Relaxed surfaces of La2WO6 (P212121)

Miller indices refer to the conventional cell with roughly a = 9.4 Å, b = 5.6 Å, c = 10.4 Å. A slab's termination, or an adsorbate's site, needn't be the most stable one. Unless it was free, the lattice is the bulk crystal's, which may come from another functional.

A (210) slab (24 La, 72 O and 12 W atoms), relaxed in r2SCAN:
108
Lattice="10.3784 0 0 0 14.4391 0 0 0 26.4919" pbc="T T F"
O 7.157 6.594 7.731
O 5.361 12.358 7.938
O 8.2 10.176 8.432
O 5.042 4.16 8.548
O 3.969 0.248 8.601
O 7.563 4.012 8.774
O 3.059 11.37 8.832
O 10.364 0.701 8.92
W 6.355 5.498 8.858
O 2.034 7.532 8.996
O 7.698 0.032 9.144
La 3.96 8.914 9.12
W 4.118 12.933 9.104
O 4.856 6.664 9.197
La 6.343 2.011 9.265
La 7.39 11.995 9.282
La 2.895 5.05 9.42
O 1.035 3.667 9.481
La 8.236 8.353 9.535
La 2.035 1.318 9.948
O 10.09 6.672 10.19
O 0.022 9.264 10.236
O 9.627 12.859 10.235
W 9.227 0.29 10.263
O 5.923 9.467 10.262
La 9.442 4.221 10.396
La 1.192 11.426 10.408
O 2.649 13.336 10.444
O 7.126 5.922 10.46
O 5.262 12.834 10.5
O 8.379 2.063 10.581
W 1.105 7.77 10.642
O 3.379 3.105 10.719
O 2.567 9.285 10.852
O 2.333 6.381 11.253
O 5.605 1.986 11.427
O 0.268 0.896 11.475
O 7.551 10.995 11.474
O 8.163 14.246 11.905
O 7.691 8.261 12.009
W 6.311 9.682 12.131
O 3.176 1.016 12.304
W 4.12 2.768 12.455
O 4.483 4.615 12.479
O 0.851 8.022 12.54
O 0.06 4.788 12.579
O 5.152 8.252 12.584
O 1.994 11.635 12.626
La 4.012 13.176 12.614
O 4.949 10.841 12.657
O 7.864 4.115 12.821
La 6.351 6.143 12.78
La 7.417 1.706 13.009
La 3.036 9.261 13.224
La 8.226 12.397 13.268
La 2.227 5.513 13.483
La 1.161 1.076 13.712
O 2.675 3.104 13.671
O 10.138 10.818 13.835
O 5.25 2.432 13.913
La 9.201 8.482 13.878
O 7.184 10.024 13.866
O 10.341 13.406 13.908
O 9.672 2.605 14.013
W 9.309 4.451 14.037
O 6.04 13.637 13.952
O 8.365 6.204 14.188
W 1.121 11.977 14.361
O 2.502 13.398 14.483
O 2.974 7.413 14.587
O 5.457 6.324 15.017
O 2.362 10.664 15.017
O 0.416 5.233 15.065
O 7.523 0.839 15.239
O 7.756 12.374 15.64
O 8.568 4.114 15.772
O 3.189 5.157 15.91
W 6.294 13.889 15.85
O 1.937 1.298 16.032
O 7.838 8.323 16.048
O 0.073 8.825 15.991
La 4.253 2.998 16.096
La 6.381 10.232 16.084
W 4.038 6.93 16.229
O 0.734 12.192 16.23
O 4.901 0.548 16.302
O 4.437 8.8 16.257
O 5.211 12.395 16.256
La 7.224 5.902 16.544
O 6.224 3.552 17.011
La 3.047 13.305 16.957
La 8.084 2.169 17.072
La 1.154 5.208 17.227
La 2.201 9.664 17.21
O 10.045 0.556 17.295
O 2.509 7.187 17.348
W 9.307 8.726 17.388
La 9.149 12.745 17.372
O 7.223 14.127 17.496
W 1.166 1.721 17.634
O 5.174 6.518 17.572
O 2.374 3.208 17.718
O 8.249 10.289 17.659
O 10.231 3.06 17.944
O 9.158 6.972 17.891
O 3.011 11.483 18.06
O 0.172 9.3 18.554
O 1.967 0.625 18.761

A (012) slab (24 La, 72 O and 12 W atoms), relaxed in r2SCAN:
108
Lattice="9.4173 0 0 0 15.0835 0 0 0 27.105" pbc="T T F"
O 1.799 8.741 7.512
O 5.619 13.352 7.713
O 3.99 10.699 8.29
La 3.383 13.012 8.44
O 3.571 4.126 8.645
O 1.578 11.386 8.688
W 2.45 9.7 8.785
O 7.624 11.942 8.849
O 6.426 4.276 8.994
La 4.944 2.309 9.065
O 3.721 0.156 9.16
O 6.766 0.194 9.17
O 1.321 1.395 9.217
La 4.742 6.07 9.248
O 6.953 8.018 9.175
W 6.6 13.43 9.245
La 6.023 9.919 9.498
O 3.736 8.526 9.614
La 1.528 3.759 9.882
O 1.82 13.742 10.119
O 8.741 5.459 10.155
O 5.19 12.796 10.241
O 8.612 2.946 10.274
W 2.293 0.461 10.422
O 1.382 9.46 10.351
La 8.817 7.799 10.539
W 7.377 4.294 10.63
La 0.087 11.891 10.604
O 3.209 2.233 10.777
O 2.884 5.703 10.818
O 7.878 13.591 10.764
O 6.115 2.67 11.041
O 6.025 5.732 11.04
La 7.97 0.87 11.209
O 7.954 10.064 11.281
O 0.873 0.692 11.685
O 5.514 9.216 11.685
La 3.177 8.87 12.083
O 3.353 15.06 12.081
O 1.254 4.175 12.225
O 1.242 7.181 12.283
O 7.561 4.373 12.521
W 2.407 5.599 12.619
O 6.191 0.286 12.741
O 7.795 7.835 12.679
La 4.852 13.277 12.724
O 3.528 11.161 12.836
La 4.469 2.119 12.871
O 1.055 12.198 12.886
W 6.894 9.647 12.954
O 6.467 11.43 13.146
O 3.732 6.93 13.175
O 3.723 4.427 13.32
La 6.063 6.25 13.342
O 8.432 1.53 13.785
La 1.354 14.79 13.763
O 8.44 14.11 13.93
O 1.759 9.61 13.959
La 9.178 3.838 14.234
O 5.763 8.842 14.219
W 2.185 11.394 14.151
O 8.236 9.879 14.269
O 1.483 5.671 14.364
La 0.144 7.764 14.381
O 3.087 13.206 14.426
W 7.116 0.358 14.486
O 2.853 1.584 14.584
O 5.951 13.86 14.822
O 5.962 1.782 14.88
O 8.061 5.981 15.024
La 7.886 12.171 15.022
O 5.581 5.265 15.42
O 0.805 11.825 15.42
O 3.245 10.977 15.824
La 3.261 5.086 15.896
O 1.316 0.225 16.065
O 1.407 3.287 16.064
O 7.592 0.254 16.287
O 7.918 3.724 16.328
O 3.169 7.45 16.341
W 2.668 1.663 16.475
La 4.796 9.15 16.501
La 4.108 13.242 16.566
W 7.001 5.496 16.683
O 3.903 3.011 16.831
O 6.091 11.58 16.754
O 0.481 8.245 16.864
O 4.033 0.498 16.95
O 6.528 7.298 16.986
La 6.236 2.198 17.223
O 8.444 12.514 17.491
La 1.314 11.121 17.607
O 6.03 4.561 17.888
O 2.057 5.763 17.935
O 8.43 5.801 17.945
W 1.892 7.611 17.86
O 2.244 13.022 17.93
La 0.033 14.97 17.857
La 0.236 3.647 18.04
O 1.718 1.681 18.111
O 2.916 9.099 18.256
W 7.158 11.34 18.32
O 6.287 9.654 18.417
O 8.279 1.831 18.46
La 8.092 8.028 18.665
O 8.699 10.342 18.815
O 0.91 7.689 19.392
O 6.507 12.3 19.593

A (112) slab (24 La, 72 O and 12 W atoms), relaxed in r2SCAN with the first 39 atoms held:
108
Lattice="10.8921 0 0 -5.3925 14.0452 0 0 0 26.0393" pbc="T T F"
O -1.894 5.942 11.226
O -4.259 13.864 11.316
O 2.42 2.488 11.376
La 4.877 3.408 11.943
O 3.805 7.376 11.946
O 7.151 9.033 11.9
O 3.322 12.39 11.856
O 0.803 13.489 11.867
O -0.084 10.663 11.979
W 2.64 0.665 12.082
O 2.423 10.02 12.077
W 1.546 11.763 12.067
O 7.147 2.755 12.342
O 0.625 6.054 12.319
La 10.028 0.263 12.683
O 5.687 5.54 12.744
La 4.693 9.683 12.763
La 0.958 8.374 12.915
O 9.655 2.717 12.992
La 0.997 3.725 13.02
La -2.318 10.785 12.98
O 4.1 1.491 13.077
La 7.685 6.942 13.06
O 3.226 4.825 13.179
O -2.377 13.239 13.218
O 1.309 1.314 13.438
W 4.181 6.381 13.515
O -1.373 8.513 13.564
O 1.323 11.953 13.9
O 5.512 7.79 14.037
La 5.863 0.25 14.122
W 8.025 2.906 14.078
O 8.247 4.749 14.1
O 6.344 11.044 14.06
O 8.194 0.909 14.201
O 2.72 7.447 14.247
O 6.249 2.753 14.723
O 3.883 10.676 14.813
O 5.17 13.345 14.872
O 6.024 5.044 7.504
O 3.858 3.201 7.73
O 9.302 2.131 7.914
O 5.226 13.052 8.398
O 6.684 10.619 8.518
W 5.282 3.852 8.627
O -1.052 12.34 8.647
O 2.826 13.759 8.722
W 9.849 0.72 8.801
O 0.825 1.254 8.805
O 2.959 9.265 8.811
O -1.002 5.733 8.912
La 7.674 6.411 8.88
O 5.999 2.257 9.171
La 1.849 3.349 9.245
La -3.367 12.921 9.181
O -2.445 8.661 9.313
La 3.661 11.377 9.272
O 5.945 7.973 9.549
La 0.489 13.839 9.463
O 1.602 5.808 9.566
La 3.483 7.384 9.604
La -0.58 10.271 9.617
O 4.094 4.527 9.894
O 6.695 4.617 9.968
W 6.905 9.567 9.964
O 1.367 11.657 10.069
O 9.526 1.2 10.531
W -0.031 6.092 10.49
O 0.191 7.921 10.507
O 3.625 0.29 10.56
O -2.689 11.006 10.575
La 8.66 3.465 10.662
O 0.082 4.033 10.738
O 5.297 10.43 10.662
O 0.469 4.383 15.307
O 4.292 5.816 15.39
O -2.851 7.46 15.436
O 0.604 9.095 15.41
O -1.809 10.393 15.371
La 2.167 0.458 15.507
W -1.254 8.544 15.643
W 5.439 11.482 15.658
O 2.64 2.758 15.75
O 8.7 2.832 15.834
O 4.608 0.639 16.103
O -0.415 6.888 16.063
La 1.98 11.053 16.11
O 1.51 13.466 16.31
La 9.178 0.416 16.376
La 4.774 3.779 16.354
La 2.025 6.858 16.39
O -3.953 12.446 16.426
La 8.818 5.18 16.475
La 5.673 7.589 16.471
O 6.095 10.072 16.663
O 0.513 1.703 16.82
W 1.071 3.511 16.761
O 4.091 12.131 16.893
O 6.509 5.289 16.984
O 3.585 8.106 17.153
O -1.67 8.849 17.395
O 2.403 4.567 17.499
La -2.464 11.073 17.489
O 0.043 11.702 17.52
W -0.124 13.575 17.503
O -0.272 4.122 17.815
O -1.874 13.352 18.004
O 6.011 0.419 18.788

A (102) slab (24 La, 72 O and 12 W atoms), relaxed in r2SCAN with the first 48 atoms held:
108
Lattice="5.4727 0 0 0 21.5048 0 0 0 30.6104" pbc="T T F"
La 3.973 3.331 12.116
O 5.458 17.352 12.204
O 3.751 7.14 12.374
O 5.05 11.461 12.365
O 2.355 1.528 12.548
La 1.52 6.476 12.753
La 4.256 9.285 13.313
O 5.091 14.233 13.517
O 2.313 4.301 13.701
O 1.014 8.621 13.692
La 1.237 12.431 13.95
O 2.722 19.914 13.861
O 3.159 15.857 14.144
La 1.5 17.715 14.117
O 5.221 3.073 14.228
O 5.281 19.485 14.221
La 1.217 0.266 14.268
O 0.382 5.697 14.738
O 2.751 10.62 14.665
O 4.458 0.299 15.031
W 1.142 4.008 15.11
O 2.988 7.942 15.147
W 4.331 14.822 15.144
O 0.191 10.545 15.219
O 2.928 13.464 15.391
W 1.595 9.188 15.466
O 0.251 16.067 15.463
W 3.878 20.002 15.5
O 1.722 2.205 15.579
O 0.015 13.389 15.945
O 3.118 18.312 15.872
La 3.953 2.239 16.343
O 2.545 4.524 16.39
O 2.485 20.937 16.383
La 4.236 6.295 16.493
O 0.423 8.152 16.467
O 5.458 4.095 16.749
La 3.973 11.579 16.661
O 3.751 15.388 16.919
O 5.05 19.709 16.91
O 2.355 9.776 17.093
La 1.52 14.724 17.298
La 4.256 17.533 17.858
O 5.091 0.977 18.062
O 2.313 12.549 18.246
O 1.014 16.869 18.237
O 2.722 6.657 18.406
La 1.237 20.679 18.495
O 5.305 2.978 8.066
La 4.451 1.215 8.831
O 5.179 6.105 9.018
O 1.103 0.295 9.203
La 1.083 4.148 9.466
O 2.525 11.719 9.49
O 3.214 7.846 9.697
O 5.032 10.854 9.732
O 0.813 18.534 9.693
La 1.316 13.674 9.841
La 1.528 9.431 9.939
O 2.363 15.844 10.018
O 2.745 2.358 10.091
O 5.379 15.859 10.106
O 4.559 13.416 10.446
W 4.294 6.615 10.505
O 2.954 5.283 10.725
W 1.115 17.134 10.661
O 3.23 21.259 10.665
O 0.176 2.166 10.797
W 1.672 0.839 10.869
W 3.924 11.704 10.851
O 0.287 7.869 11.001
O 0.012 5.121 11.421
O 2.838 10.322 11.624
O 2.366 13.222 11.795
La 3.854 15.37 11.839
O 2.54 17.63 11.885
O 0.609 21.164 11.897
La 4.207 19.643 11.997
La 1.471 4.366 18.613
O 3.345 2.845 18.714
O 5.276 6.379 18.725
La 1.118 8.639 18.771
O 5.103 10.787 18.815
O 0.102 13.687 18.987
O 2.748 18.888 19.189
O 3.024 16.14 19.61
W 4.409 1.666 19.742
O 2.912 0.338 19.813
W 1.187 12.305 19.76
O 0.494 2.75 19.945
W 3.852 6.875 19.949
O 0.217 18.727 19.886
W 1.558 17.394 20.106
O 1.823 10.593 20.164
O 0.008 0.146 20.519
O 2.643 8.15 20.504
O 5.099 8.165 20.593
La 4.264 14.578 20.672
La 4.052 10.335 20.769
O 3.55 5.476 20.917
O 2.296 13.155 20.879
O 0.478 16.164 20.913
O 5.262 12.29 21.12
La 3.82 19.861 21.145
O 3.839 2.21 21.407
O 2.442 17.904 21.592
La 1.715 1.289 21.78
O 2.569 21.031 22.545

A (211) slab (32 La, 96 O and 16 W atoms), relaxed in r2SCAN with the first 59 atoms held:
144
Lattice="11.7329 0 0 -5.1054 13.5064 0 0 0 28.9797" pbc="T T F"
O 7.195 0.589 12.04
O 10.084 1.584 12.205
O 0.209 12.156 12.237
La 9.97 4.028 12.349
W 11.509 0.24 12.39
O -1.723 6.514 12.515
O -2.416 9.019 12.547
O -4.395 12.103 12.528
W 5.431 0.576 12.619
La 1.674 10.223 12.59
O 5.066 2.435 12.69
La 2.48 2.283 12.948
O 5.888 9.513 12.857
La 1.969 6.211 12.96
O 3.262 8.352 13.023
La -2.067 11.418 12.969
O 4.371 6.004 13.144
W 5.025 7.774 13.051
O 5 12.743 13.301
O 6.797 6.902 13.413
W -1.052 8.012 13.381
O 3.66 0.239 13.501
La 6.23 4.44 13.534
O 0.447 1.148 13.864
O -0.36 9.816 13.925
O 8.263 3.116 13.977
La 8.488 0.711 14.179
O 2.016 4.193 14.25
O 6.086 0.533 14.391
O 0.351 7.13 14.409
O 2.838 11.121 14.571
O -1.413 4.516 14.736
La 5.424 10.868 14.73
O -1.987 7.92 15.028
O 5.142 8.209 14.967
O 4.642 4.059 15.416
O -2.18 11.63 15.408
O 2.762 2.119 15.612
O 7.531 5.054 15.581
La 7.418 7.498 15.724
W 8.956 3.71 15.766
O 9.89 2.067 15.903
O 7.457 9.984 15.89
O 6.764 12.489 15.922
La 4.227 0.186 15.965
W 2.879 4.046 15.994
O 2.513 5.905 16.066
O 3.335 12.983 16.232
La 0.486 1.382 16.344
La -0.073 5.753 16.323
La -0.584 9.681 16.335
W 2.472 11.244 16.427
O 0.709 11.822 16.398
O 1.818 9.474 16.519
O 7.553 2.707 16.676
O 4.244 10.372 16.788
W -3.605 11.482 16.756
O 1.107 3.709 16.876
La 3.677 7.91 16.909
O 8.174 3.913 7.868
O -1.78 10.716 7.906
La -1.232 3.689 8.158
O 10.541 1.463 8.401
O 3.383 0.705 8.601
O 2.125 12.052 8.614
O 3.06 4.801 8.714
O 2.509 8.71 8.704
O 4.482 10.47 8.702
La 0.924 0.505 9.048
O 0.262 5.53 8.972
O 1.025 3.023 9.09
O -4.089 11.607 9.12
O 5.871 5.034 9.296
La 4.148 6.789 9.33
W -2.763 10.24 9.303
W 2.773 10.495 9.288
La -0.294 12.473 9.374
La 4.442 2.661 9.479
W 7.566 4.344 9.545
O 8.594 5.896 9.485
La 0.361 7.914 9.717
O -1.863 8.633 9.69
O 6.851 2.55 9.76
O 7.419 9.193 9.781
W 1.593 4.555 9.913
La 8.886 1.063 10.103
O 9.407 3.358 10.123
O 0.997 10.213 10.15
O 2.246 6.431 10.551
O -1.93 11.225 10.581
O 5.701 13.142 10.619
La 5.886 10.743 10.705
O 4.684 0.744 10.845
O 2.949 3.637 11.006
O 3.409 10.77 10.996
La 8.028 7.341 11.227
O 5.329 7.647 11.151
O 1.143 1.059 11.351
O 0.589 4.536 11.541
O 7.608 4.702 11.541
O 0.402 8.135 12.04
O 9.661 4.559 17.285
O 5.663 6.564 17.34
O -2.924 13.288 17.277
La 5.928 4.222 17.649
O -0.416 7.675 17.613
O 5.374 1.428 17.719
O 3.525 3.962 17.784
O -2.209 10.578 17.77
La 8.079 0.879 18.086
O 7.666 8.069 18.078
O 2.568 11.8 18.322
O 7.214 11.386 18.43
O 2.133 7.627 18.746
O 10.203 0.131 18.83
O 0.663 1.595 18.85
O 0.294 5.544 18.935
O 4.978 8.687 18.927
La 4.841 11.037 19.003
O 7.414 5.577 19.199
W 6.404 7.165 19.207
O -0.639 12.925 19.244
La 1.744 3.698 19.288
W 5.098 1.301 19.523
W 0.339 7.47 19.465
O 9.2 2.39 19.627
La 9.713 4.892 19.649
O 0.016 9.336 19.592
La -2.658 9.228 19.734
La -2.913 12.934 19.739
O 5.785 2.954 19.751
W 10.852 1.555 19.941
O 4.907 6.335 19.982
O 3.393 1.67 20.142
La 1.068 11.41 20.054
O 6.581 0.419 20.207
O -1.418 7.106 20.155
O -0.305 3.3 20.478
O 7.063 8.048 20.63
O 3.147 10.312 20.565
La 3.422 8.021 20.671
O -2.482 11.13 20.827
O 1.19 7.245 21.069
O 11.181 0.612 21.359

A (101) slab (16 La, 48 O and 8 W atoms), relaxed in r2SCAN:
72
Lattice="5.4727 0 0 0 14.0142 0 0 0 29.2876" pbc="T T F"
O 3.435 9.734 7.63
O 2.775 7.178 8.45
O 2.472 3.116 8.582
O 5.299 7.005 8.577
W 4.121 8.446 8.686
La 1.69 11.367 8.711
La 3.671 4.864 8.946
O 2.854 13.549 8.852
O 5.469 12.942 9.12
O 0.249 9.517 9.19
La 1.491 1.371 9.594
W 4.063 13.315 10.314
O 4.701 1.092 10.386
La 1.342 7.637 10.444
O 3.543 8.645 10.404
O 3.096 11.572 10.432
O 5.075 4.046 10.734
O 2.214 5.382 10.681
O 2.689 0.078 11.522
O 1.675 2.779 11.565
O 5.103 12.537 11.716
W 1.032 4.549 11.907
La 4.29 10.273 12.046
O 0.244 6.29 12.072
O 0.999 9.351 12.107
La 3.911 2.387 12.321
O 2.44 4.664 13.255
O 3.018 8.319 13.26
O 5.387 4.063 13.422
La 1.317 12.985 13.388
O 5.126 0.789 13.606
O 2.759 10.993 13.687
La 4.18 6.322 13.925
W 1.6 9.367 13.959
O 0.222 10.748 14.135
O 0.417 8.084 14.595
O 3.154 2.087 14.692
O 2.959 13.438 15.152
W 4.336 0.804 15.329
La 1.444 3.85 15.363
O 0.022 13.193 15.6
O 2.389 9.383 15.682
O 2.651 6.108 15.865
La 4.054 11.201 15.9
O 0.282 1.852 16.028
O 5.176 5.507 16.032
La 1.175 7.785 16.966
O 3.735 0.82 17.181
O 2.98 3.881 17.215
La 1.554 13.912 17.242
W 3.769 5.622 17.38
O 2.367 11.648 17.572
O 4.411 7.393 17.723
O 5.425 10.093 17.765
O 4.95 4.79 18.606
O 2.339 6.126 18.554
La 4.079 2.534 18.844
O 0.806 1.526 18.883
O 1.965 9.079 18.901
O 0.359 12.614 18.855
W 1.326 10.871 18.974
La 4.227 8.8 19.694
O 2.986 0.654 20.098
O 2.733 11.244 20.167
La 0.934 5.308 20.341
O 0.117 10.637 20.436
W 1.385 1.725 20.601
La 4.426 12.819 20.576
O 2.562 3.166 20.71
O 5.208 7.056 20.706
O 0.038 2.994 20.838
O 0.698 0.438 21.657

A (100) slab (16 La, 48 O and 8 W atoms), relaxed in r2SCAN:
72
Lattice="5.4727 0 0 0 10.3784 0 0 0 33.9124" pbc="T T F"
O 0.912 7.423 8.376
O 3.129 6.292 8.514
O 3.257 10.281 8.554
La 3.964 4.14 8.843
O 5.146 2.015 8.952
La 4.337 8.296 8.992
O 2.585 2.425 9.159
O 0.615 4.886 9.431
W 1.619 6.44 9.744
W 3.83 1.059 9.828
O 5.005 10.089 10.48
O 2.724 7.721 10.717
O 2.713 5.088 10.791
O 0.222 7.148 10.891
La 1.206 2.932 10.956
O 2.52 0.76 11.244
O 4.367 2.577 11.25
La 1.248 9.265 12.017
La 3.964 6.376 12.535
O 1.679 2.777 13.27
O 5.22 4.453 13.337
O 5.126 0.084 13.393
La 3.948 2.176 13.547
O 2.938 8.404 13.569
O 0.006 7.903 13.765
O 2.284 5.476 14.087
W 1.125 4.1 14.594
W 4.326 9.29 14.646
O 3.134 0.277 15.033
O 5.435 2.72 15.443
La 1.52 7.358 15.586
O 2.538 3.26 15.652
O 0.393 5.245 15.896
O 0.241 9.595 15.906
O 3.74 8.013 15.996
La 1.493 1.209 16.648
La 4.229 3.98 17.264
O 1.004 7.555 17.917
O 2.977 5.973 18.007
O 3.129 10.323 18.016
O 5.274 1.929 18.261
La 4.256 8.209 18.327
O 2.698 2.469 18.469
O 0.398 4.912 18.879
W 3.861 1.089 19.318
W 1.59 6.278 19.266
O 5.02 10.092 19.825
O 2.743 7.665 20.147
O 0.201 7.163 20.344
La 1.212 3.013 20.366
O 2.389 5.106 20.52
O 2.483 0.736 20.576
O 4.415 2.412 20.643
La 1.227 9.192 21.378
La 3.985 6.303 21.895
O 1.631 2.612 22.663
O 5.256 4.43 22.668
La 3.943 2.257 22.956
O 2.958 8.42 23.021
O 5.449 0.102 23.122
O 5.461 7.846 23.196
O 2.269 5.478 23.433
W 1.093 4.131 24.084
W 4.355 9.128 24.168
O 3.352 0.303 24.482
O 5.321 2.764 24.753
La 1.601 7.271 24.92
O 2.41 3.175 24.96
La 1.227 1.049 25.069
O 0.521 5.287 25.358
O 0.392 9.275 25.399
O 3.649 8.144 25.537

A (001) slab (8 La, 24 O and 4 W atoms), relaxed in r2SCAN with the first 12 atoms held:
36
Lattice="5.4727 0 0 0 9.4173 0 0 0 26.1122" pbc="T T F"
O 5.281 6.028 11.091
La 1.5 4.428 11.854
W 3.878 7.098 11.962
O 2.485 8.343 12.284
O 3.159 2.813 12.774
O 5.091 1.089 13.009
O 3.118 5.798 13.103
O 5.05 7.522 13.338
O 0.251 3.634 13.829
W 4.331 2.39 14.15
La 1.237 9.136 14.258
O 2.928 1.32 15.022
O 1.201 2.953 7.486
O 0.136 6.502 8.33
O 5.32 0.942 9
W 1.204 2.172 9.028
La 4.279 5.032 9.096
O 2.334 0.7 9.256
La 1.05 7.935 9.688
O 2.563 3.201 9.997
O 0.036 3.192 10.218
O 2.74 6.236 10.495
O 4.553 8.448 10.778
La 3.929 1.31 10.896
La 4.28 6.018 15.217
O 3.656 3.739 15.334
O 5.47 1.528 15.617
O 2.701 7.901 15.894
O 0.173 7.909 16.115
La 1.687 3.227 16.425
O 0.402 5.409 16.856
La 3.93 0.323 17.017
O 2.889 5.651 17.112
W 1.532 6.881 17.085
O 2.6 1.793 17.783
O 1.535 7.661 18.626
